Relaxed structures: P-62m Pd2Si(0001) on P42/mnm GeO2(110)

2 cells of Pd2Si(0001) on 4 of GeO2(110), with [1-210] along [1-10]; the film is strained by +2.7% and −3.8% in the plane and +1.4% along its normal. The learned potential PET-MAD placed the film on the substrate, for up to three pairs of terminations. DFT then relaxed up to 6 Å on each side of the interface, with the rest of the substrate held and the rest of the film rigid, and the same atoms of each slab alone.

The interface (48 Ge, 96 O, 48 Pd and 24 Si atoms), relaxed in r2SCAN+rVV10:
216
Lattice="0 6.2219 0 -11.5011 0 0 0 0 46.08" pbc="T T F"
O -8.629 0.003 7.025
O -5.753 0.003 7.025
O -2.878 0.003 7.025
O -0.003 0.003 7.025
O -10.064 1.957 8.124
O -7.189 1.957 8.124
O -4.314 1.957 8.124
O -1.438 1.957 8.124
O -10.065 4.259 8.115
O -7.19 4.259 8.115
O -4.315 4.259 8.115
O -1.44 4.259 8.115
Ge -10.066 6.22 8.1
Ge -7.191 6.22 8.1
Ge -4.315 6.22 8.1
Ge -1.44 6.22 8.1
Ge -8.627 3.109 8.41
Ge -5.752 3.109 8.41
Ge -2.877 3.109 8.41
Ge -0.002 3.109 8.41
O -8.625 6.217 9.466
O -5.75 6.217 9.466
O -2.875 6.217 9.466
O 0 6.217 9.466
O -8.626 3.111 10.207
O -5.751 3.111 10.207
O -2.876 3.111 10.207
O -0.001 3.111 10.207
Ge -8.626 6.221 11.338
Ge -5.751 6.221 11.338
Ge -2.876 6.221 11.338
Ge 0 6.221 11.338
O -10.064 1.223 11.391
O -7.189 1.223 11.391
O -4.313 1.223 11.391
O -1.438 1.223 11.391
Ge -10.064 3.11 11.447
Ge -7.188 3.11 11.447
Ge -4.313 3.11 11.447
Ge -1.438 3.11 11.447
O -10.063 4.997 11.396
O -7.188 4.997 11.396
O -4.313 4.997 11.396
O -1.438 4.997 11.396
O -8.626 3.111 12.603
O -5.751 3.111 12.603
O -2.875 3.111 12.603
O 0 3.111 12.603
O -8.626 0 13.294
O -5.751 0 13.294
O -2.875 0 13.294
O 0 0 13.294
Ge -10.063 0 14.504
Ge -7.188 0 14.504
Ge -4.313 0 14.504
Ge -1.438 0 14.504
O -10.063 1.901 14.504
O -7.188 1.901 14.504
O -4.313 1.901 14.504
O -1.438 1.901 14.504
Ge -8.626 3.111 14.504
Ge -5.751 3.111 14.504
Ge -2.875 3.111 14.504
Ge 0 3.111 14.504
O -10.063 4.321 14.504
O -7.188 4.321 14.504
O -4.313 4.321 14.504
O -1.438 4.321 14.504
O -8.626 0 15.714
O -5.751 0 15.714
O -2.875 0 15.714
O 0 0 15.714
O -8.626 3.111 16.405
O -5.751 3.111 16.405
O -2.875 3.111 16.405
O 0 3.111 16.405
Ge -8.626 0 17.615
Ge -5.751 0 17.615
Ge -2.875 0 17.615
Ge 0 0 17.615
O -10.063 1.21 17.615
O -7.188 1.21 17.615
O -4.313 1.21 17.615
O -1.438 1.21 17.615
Ge -10.063 3.111 17.615
Ge -7.188 3.111 17.615
Ge -4.313 3.111 17.615
Ge -1.438 3.111 17.615
O -10.063 5.012 17.615
O -7.188 5.012 17.615
O -4.313 5.012 17.615
O -1.438 5.012 17.615
O -8.626 3.111 18.825
O -5.751 3.111 18.825
O -2.875 3.111 18.825
O 0 3.111 18.825
O -8.626 0 19.516
O -5.751 0 19.516
O -2.875 0 19.516
O 0 0 19.516
Ge -10.118 0.002 20.741
Ge -7.179 0.001 20.706
Ge -4.322 0.001 20.706
Ge -1.383 0.002 20.741
O -10.063 1.911 20.733
O -7.186 1.899 20.729
O -4.313 1.899 20.73
O -1.437 1.912 20.733
Ge -8.629 3.109 20.72
Ge -5.75 3.111 20.75
Ge -2.871 3.109 20.72
O -7.19 4.323 20.741
O -4.31 4.324 20.74
Ge 0.001 3.111 20.756
O -10.062 4.313 20.752
O -1.438 4.313 20.753
O -8.637 0.009 21.898
O -2.865 0.011 21.898
O 0 0.015 21.927
O -5.751 0.002 21.983
O -8.614 3.083 22.636
O -5.749 3.102 22.643
O -2.882 3.086 22.637
O -11.498 3.081 22.721
Ge -8.669 6.211 23.672
Ge -2.833 6.213 23.672
O -7.241 1.177 23.934
O -4.263 1.179 23.935
Ge -10.004 3.107 23.874
Ge -7.193 3.092 23.903
Ge -4.305 3.094 23.902
Ge -1.492 3.108 23.874
O -7.252 5.021 23.912
O -4.249 5.023 23.911
Ge -5.751 6.207 23.947
O -10.042 5.011 23.96
O -1.462 5.012 23.959
O -10.022 1.179 24.065
O -1.48 1.181 24.066
Ge -0.001 6.174 24.606
O -5.749 3.141 25.032
O -11.498 3.069 25.13
O -8.612 3.14 25.112
O -2.885 3.139 25.111
Si -5.749 6.118 26.667
Si 0.001 3.143 26.808
Pd -9.204 1.778 26.911
Pd -2.295 1.776 26.912
Pd -8.016 4.993 26.868
Pd -3.482 4.995 26.868
Pd -5.749 2.264 26.966
Pd 0 5.554 26.984
Si -9.552 0.005 28.448
Si -1.948 0.005 28.45
Si -7.678 3.053 28.444
Si -3.821 3.053 28.444
Pd -5.749 4.51 28.523
Pd -7.251 0.716 28.617
Pd -4.25 0.718 28.619
Pd -11.499 1.504 28.56
Pd -9.95 3.885 28.589
Pd -1.55 3.884 28.588
Pd -9.267 1.733 30.343
Pd -2.233 1.733 30.341
Pd -5.756 2.385 30.322
Si 0.001 3.078 30.34
Pd -7.965 4.811 30.341
Pd -3.534 4.811 30.344
Pd -0.003 5.521 30.284
Si -5.75 6.134 30.333
Pd -7.266 0.736 32.072
Pd -4.231 0.743 32.071
Pd -0.001 1.396 32.071
Si -7.685 3.064 32.071
Si -3.817 3.063 32.069
Pd -1.515 3.847 32.072
Pd -9.982 3.854 32.071
Pd -5.751 4.507 32.071
Si -9.568 6.174 32.069
Si -1.934 6.175 32.071
Pd -9.242 1.755 33.841
Pd -2.257 1.77 33.842
Pd -5.771 2.375 33.841
Si -11.498 3.039 33.842
Pd -8.008 4.881 33.842
Pd -3.491 4.865 33.841
Pd -0.021 5.486 33.841
Si -5.748 6.15 33.842
Si -7.684 3.057 35.536
Si -3.814 3.053 35.536
Si -9.564 6.164 35.536
Si -1.934 6.168 35.536
Pd -7.26 0.736 35.602
Pd -4.239 0.736 35.594
Pd -11.498 1.387 35.612
Pd -9.99 3.847 35.594
Pd -1.509 3.847 35.602
Pd -5.747 4.498 35.612
Pd -9.261 1.778 37.331
Pd -2.241 1.78 37.328
Pd -7.991 4.891 37.328
Pd -3.511 4.889 37.331
Pd -5.748 2.317 37.369
Si -11.499 3.003 37.444
Pd -11.499 5.428 37.369
Si -5.748 6.114 37.444
Si -7.669 3.023 38.827
Si -3.831 3.022 38.833
Si -9.582 6.133 38.833
Si -1.919 6.134 38.827
Pd -7.339 0.718 39.096
Pd -4.161 0.718 39.099
Pd -0.001 1.307 39.111
Pd -9.912 3.829 39.099
Pd -1.589 3.829 39.096
Pd -5.751 4.418 39.111

The strained slab of P-62m Pd2Si(0001) alone (48 Pd and 24 Si atoms), relaxed in r2SCAN+rVV10:
72
Lattice="0 6.2219 0 -11.5011 0 0 0 0 25.6" pbc="T T F"
Si 0 3.005 6.651
Si -5.752 6.116 6.651
Pd -9.314 1.827 6.759
Pd -2.185 1.823 6.758
Pd -5.753 2.3 6.757
Pd -7.938 4.937 6.759
Pd -3.565 4.937 6.758
Pd -0.001 5.411 6.758
Si -7.692 3.058 8.242
Si -3.811 3.057 8.239
Si -9.56 6.169 8.241
Si -1.94 6.168 8.242
Pd -7.28 0.752 8.44
Pd -4.221 0.751 8.439
Pd -11.5 1.361 8.431
Pd -9.973 3.863 8.441
Pd -1.532 3.861 8.438
Pd -5.751 4.472 8.43
Pd -9.272 1.705 10.189
Pd -2.229 1.703 10.185
Pd -5.751 2.349 10.207
Si -0.001 3.018 10.164
Pd -7.981 4.816 10.186
Pd -3.522 4.815 10.188
Pd -0.011 5.46 10.207
Si -5.75 6.129 10.164
Pd -7.267 0.707 11.924
Pd -4.233 0.715 11.923
Pd -0.002 1.368 11.924
Si -7.686 3.035 11.924
Si -3.818 3.035 11.921
Pd -9.983 3.825 11.923
Pd -1.517 3.818 11.924
Pd -5.752 4.479 11.924
Si -9.569 6.146 11.921
Si -1.936 6.146 11.924
Pd -9.243 1.726 13.693
Pd -2.259 1.742 13.694
Pd -5.773 2.347 13.693
Si -11.5 3.011 13.694
Pd -3.493 4.837 13.693
Pd -8.009 4.853 13.694
Pd -0.022 5.458 13.693
Si -5.749 6.122 13.694
Pd -4.241 0.708 15.446
Si -7.686 3.029 15.388
Si -3.815 3.025 15.388
Pd -9.991 3.819 15.446
Si -9.566 6.136 15.388
Si -1.935 6.14 15.388
Pd -7.261 0.708 15.454
Pd -11.499 1.359 15.464
Pd -1.511 3.819 15.454
Pd -5.748 4.47 15.464
Pd -9.263 1.75 17.183
Pd -2.242 1.752 17.18
Pd -5.75 2.289 17.221
Pd -7.993 4.863 17.18
Pd -3.512 4.861 17.183
Pd 0.001 5.4 17.221
Si 0.001 2.974 17.297
Si -5.75 6.085 17.297
Si -7.671 2.995 18.679
Si -3.832 2.994 18.685
Si -9.583 6.104 18.685
Si -1.92 6.106 18.679
Pd -7.341 0.69 18.948
Pd -1.59 3.801 18.948
Pd -4.163 0.689 18.951
Pd -0.002 1.278 18.963
Pd -9.913 3.8 18.951
Pd -5.753 4.389 18.963

The interface (48 Ge, 96 O, 48 Pd and 24 Si atoms), relaxed in r2SCAN+rVV10:
216
Lattice="0 6.2219 0 -11.5011 0 0 0 0 46.08" pbc="T T F"
O -8.629 0.003 6.883
O -5.753 0.003 6.883
O -2.878 0.003 6.883
O -0.003 0.003 6.883
O -10.064 1.957 7.981
O -7.189 1.957 7.981
O -4.314 1.957 7.981
O -1.438 1.957 7.981
O -10.065 4.259 7.972
O -7.19 4.259 7.972
O -4.315 4.259 7.972
O -1.44 4.259 7.972
Ge -10.066 6.22 7.958
Ge -7.191 6.22 7.958
Ge -4.315 6.22 7.958
Ge -1.44 6.22 7.958
Ge -8.627 3.109 8.268
Ge -5.752 3.109 8.268
Ge -2.877 3.109 8.268
Ge -0.002 3.109 8.268
O -8.625 6.217 9.323
O -5.75 6.217 9.323
O -2.875 6.217 9.323
O 0 6.217 9.323
O -8.626 3.111 10.065
O -5.751 3.111 10.065
O -2.876 3.111 10.065
O -0.001 3.111 10.065
O -10.064 1.223 11.249
O -7.189 1.223 11.249
O -4.313 1.223 11.249
O -1.438 1.223 11.249
Ge -8.626 6.221 11.195
Ge -5.751 6.221 11.195
Ge -2.876 6.221 11.195
Ge 0 6.221 11.195
Ge -10.064 3.11 11.304
Ge -7.188 3.11 11.304
Ge -4.313 3.11 11.304
Ge -1.438 3.11 11.304
O -10.063 4.997 11.253
O -7.188 4.997 11.253
O -4.313 4.997 11.253
O -1.438 4.997 11.253
O -8.626 3.111 12.461
O -5.751 3.111 12.461
O -2.875 3.111 12.461
O 0 3.111 12.461
O -8.626 0 13.151
O -5.751 0 13.151
O -2.875 0 13.151
O 0 0 13.151
Ge -10.063 0 14.362
Ge -7.188 0 14.362
Ge -4.313 0 14.362
Ge -1.438 0 14.362
O -10.063 1.901 14.362
O -7.188 1.901 14.362
O -4.313 1.901 14.362
O -1.438 1.901 14.362
Ge -8.626 3.111 14.362
Ge -5.751 3.111 14.362
Ge -2.875 3.111 14.362
Ge 0 3.111 14.362
O -10.063 4.321 14.362
O -7.188 4.321 14.362
O -4.313 4.321 14.362
O -1.438 4.321 14.362
O -8.626 0 15.572
O -5.751 0 15.572
O -2.875 0 15.572
O 0 0 15.572
O -8.626 3.111 16.262
O -5.751 3.111 16.262
O -2.875 3.111 16.262
O 0 3.111 16.262
Ge -8.626 0 17.473
Ge -5.751 0 17.473
Ge -2.875 0 17.473
Ge 0 0 17.473
O -10.063 1.21 17.473
O -7.188 1.21 17.473
O -4.313 1.21 17.473
O -1.438 1.21 17.473
Ge -10.063 3.111 17.473
Ge -7.188 3.111 17.473
Ge -4.313 3.111 17.473
Ge -1.438 3.111 17.473
O -10.063 5.012 17.473
O -7.188 5.012 17.473
O -4.313 5.012 17.473
O -1.438 5.012 17.473
O -8.626 3.111 18.683
O -5.751 3.111 18.683
O -2.875 3.111 18.683
O 0 3.111 18.683
O -8.626 0 19.373
O -5.751 0 19.373
O -2.875 0 19.373
O 0 0 19.373
Ge -10.052 0 20.522
Ge -1.455 0 20.537
Ge -7.127 0.002 20.618
Ge -4.371 0 20.625
O -10.064 1.896 20.582
O -7.187 1.91 20.61
O -4.304 1.913 20.628
O -1.447 1.899 20.608
Ge -11.498 3.111 20.591
Ge -8.621 3.114 20.587
Ge -5.751 3.115 20.632
Ge -2.881 3.113 20.598
O -10.068 4.328 20.575
O -7.188 4.316 20.599
O -4.303 4.311 20.617
O -1.444 4.323 20.604
O -0.002 0.001 21.762
O -8.636 6.216 21.764
O -5.747 6.216 21.794
O -2.877 6.216 21.796
O -11.489 3.113 22.48
O -8.65 3.136 22.484
O -5.751 3.139 22.595
O -2.858 3.123 22.58
Ge -11.5 0.003 23.57
Ge -8.592 0.014 23.553
Ge -2.918 0.004 23.605
O -10.066 1.173 23.816
O -7.246 1.222 23.824
O -1.431 1.175 23.815
Ge -10.061 3.129 23.763
Ge -7.247 3.13 23.76
Ge -4.301 3.115 23.8
Ge -1.39 3.113 23.753
O -10.068 5.062 23.807
O -1.425 5.05 23.825
O -4.256 1.231 23.92
O -7.254 5.047 23.918
O -4.238 5.008 23.998
Ge -5.819 0.068 24.622
O -11.482 3.095 24.893
O -8.668 3.091 24.918
O -5.812 3.128 25.052
O -2.751 3.091 25.079
Si -6.085 3.024 26.824
Si -2.474 3.054 26.833
Pd -8.419 3.818 26.947
Pd -0.139 3.811 26.934
Pd -4.266 4.641 26.864
Pd -5.942 0.66 26.994
Pd -2.636 0.69 26.996
Pd -10.018 1.189 26.959
Si -0.473 6.079 27.313
Si -8.101 6.056 27.436
Pd -4.291 2.38 28.483
Si -10.03 2.95 28.609
Si -4.269 6.126 28.645
Pd -7.748 1.808 28.741
Pd -0.783 1.79 28.724
Pd -6.472 4.681 28.692
Pd -2.076 4.715 28.668
Pd -10.081 5.359 28.71
Pd -5.771 0.693 30.408
Pd -2.785 0.7 30.414
Pd -10.025 1.348 30.428
Si -2.348 3.011 30.534
Pd -8.533 3.83 30.476
Pd -0.046 3.822 30.472
Pd -4.271 4.454 30.45
Si -8.074 6.143 30.513
Si -0.488 6.15 30.502
Si -6.212 3.012 30.552
Pd -7.775 1.719 32.214
Pd -0.79 1.734 32.214
Pd -4.304 2.34 32.214
Si -10.031 3.004 32.215
Pd -6.54 4.845 32.214
Pd -2.024 4.83 32.214
Pd -10.054 5.451 32.214
Si -4.281 6.115 32.215
Pd -5.798 0.7 33.985
Pd -2.764 0.707 33.984
Pd -10.034 1.36 33.985
Si -6.218 3.028 33.985
Si -2.35 3.028 33.983
Pd -8.515 3.818 33.984
Pd -0.048 3.811 33.985
Pd -4.284 4.471 33.985
Si -8.1 6.139 33.983
Si -0.467 6.139 33.985
Pd -7.784 1.706 35.721
Pd -0.782 1.71 35.725
Pd -4.294 2.351 35.706
Si -10.031 3.016 35.729
Pd -6.532 4.821 35.725
Pd -2.033 4.817 35.721
Pd -10.044 5.462 35.706
Si -4.281 6.127 35.729
Pd -5.809 0.737 37.464
Pd -2.755 0.738 37.464
Pd -10.027 1.361 37.465
Pd -8.505 3.849 37.464
Pd -0.059 3.848 37.464
Pd -4.276 4.472 37.465
Si -6.219 3.046 37.651
Si -2.34 3.043 37.661
Si -8.091 6.154 37.661
Si -0.469 6.157 37.651
Pd -7.845 1.82 39.148
Pd -0.712 1.815 39.144
Pd -4.284 2.293 39.134
Pd -6.463 4.926 39.144
Pd -2.094 4.931 39.148
Pd -10.034 5.404 39.134
Si -10.03 2.998 39.27
Si -4.28 6.108 39.27

The strained slab of P-62m Pd2Si(0001) alone (48 Pd and 24 Si atoms), relaxed in r2SCAN+rVV10:
72
Lattice="0 6.2219 0 -11.5011 0 0 0 0 25.6" pbc="T T F"
Pd -10.042 1.269 6.627
Pd -4.292 4.38 6.627
Pd -5.888 0.68 6.655
Pd -2.696 0.681 6.653
Pd -8.446 3.792 6.653
Pd -0.137 3.791 6.655
Si -6.206 2.982 6.931
Si -2.377 2.982 6.934
Si -8.127 6.093 6.934
Si -0.456 6.093 6.931
Si -10.041 2.962 8.302
Si -4.291 6.074 8.302
Pd -7.796 1.735 8.411
Pd -0.788 1.731 8.412
Pd -4.291 2.288 8.351
Pd -6.539 4.842 8.412
Pd -2.045 4.846 8.411
Pd -10.041 5.399 8.351
Pd -5.791 0.701 10.13
Pd -2.793 0.702 10.138
Pd -10.042 1.348 10.125
Pd -8.544 3.813 10.138
Pd -0.04 3.812 10.13
Pd -4.291 4.459 10.125
Si -6.233 3.018 10.249
Si -2.352 3.017 10.245
Si -8.103 6.128 10.245
Si -0.483 6.129 10.249
Pd -7.785 1.721 11.907
Pd -0.8 1.736 11.908
Pd -4.314 2.341 11.907
Si -10.041 3.006 11.908
Pd -6.55 4.847 11.908
Pd -2.034 4.832 11.907
Pd -10.064 5.452 11.907
Si -4.291 6.117 11.908
Pd -5.809 0.702 13.678
Pd -2.774 0.709 13.677
Pd -10.044 1.362 13.678
Si -6.228 3.03 13.678
Si -2.36 3.03 13.676
Pd -8.525 3.82 13.677
Pd -0.058 3.813 13.678
Pd -4.294 4.473 13.678
Si -8.11 6.141 13.676
Si -0.477 6.141 13.678
Pd -7.794 1.708 15.414
Pd -0.792 1.712 15.418
Pd -4.304 2.353 15.399
Si -10.041 3.018 15.422
Pd -6.542 4.823 15.418
Pd -2.043 4.819 15.414
Pd -10.054 5.463 15.399
Si -4.291 6.129 15.422
Pd -5.82 0.739 17.157
Pd -2.765 0.74 17.157
Pd -10.037 1.363 17.159
Pd -0.069 3.849 17.157
Pd -8.515 3.851 17.157
Pd -4.286 4.474 17.159
Si -6.229 3.048 17.345
Si -0.479 6.159 17.345
Si -2.35 3.045 17.354
Si -8.101 6.156 17.354
Pd -7.855 1.822 18.841
Pd -0.722 1.817 18.838
Pd -4.294 2.295 18.827
Pd -6.473 4.928 18.838
Pd -2.104 4.933 18.841
Pd -10.044 5.406 18.827
Si -10.04 2.999 18.963
Si -4.29 6.11 18.963
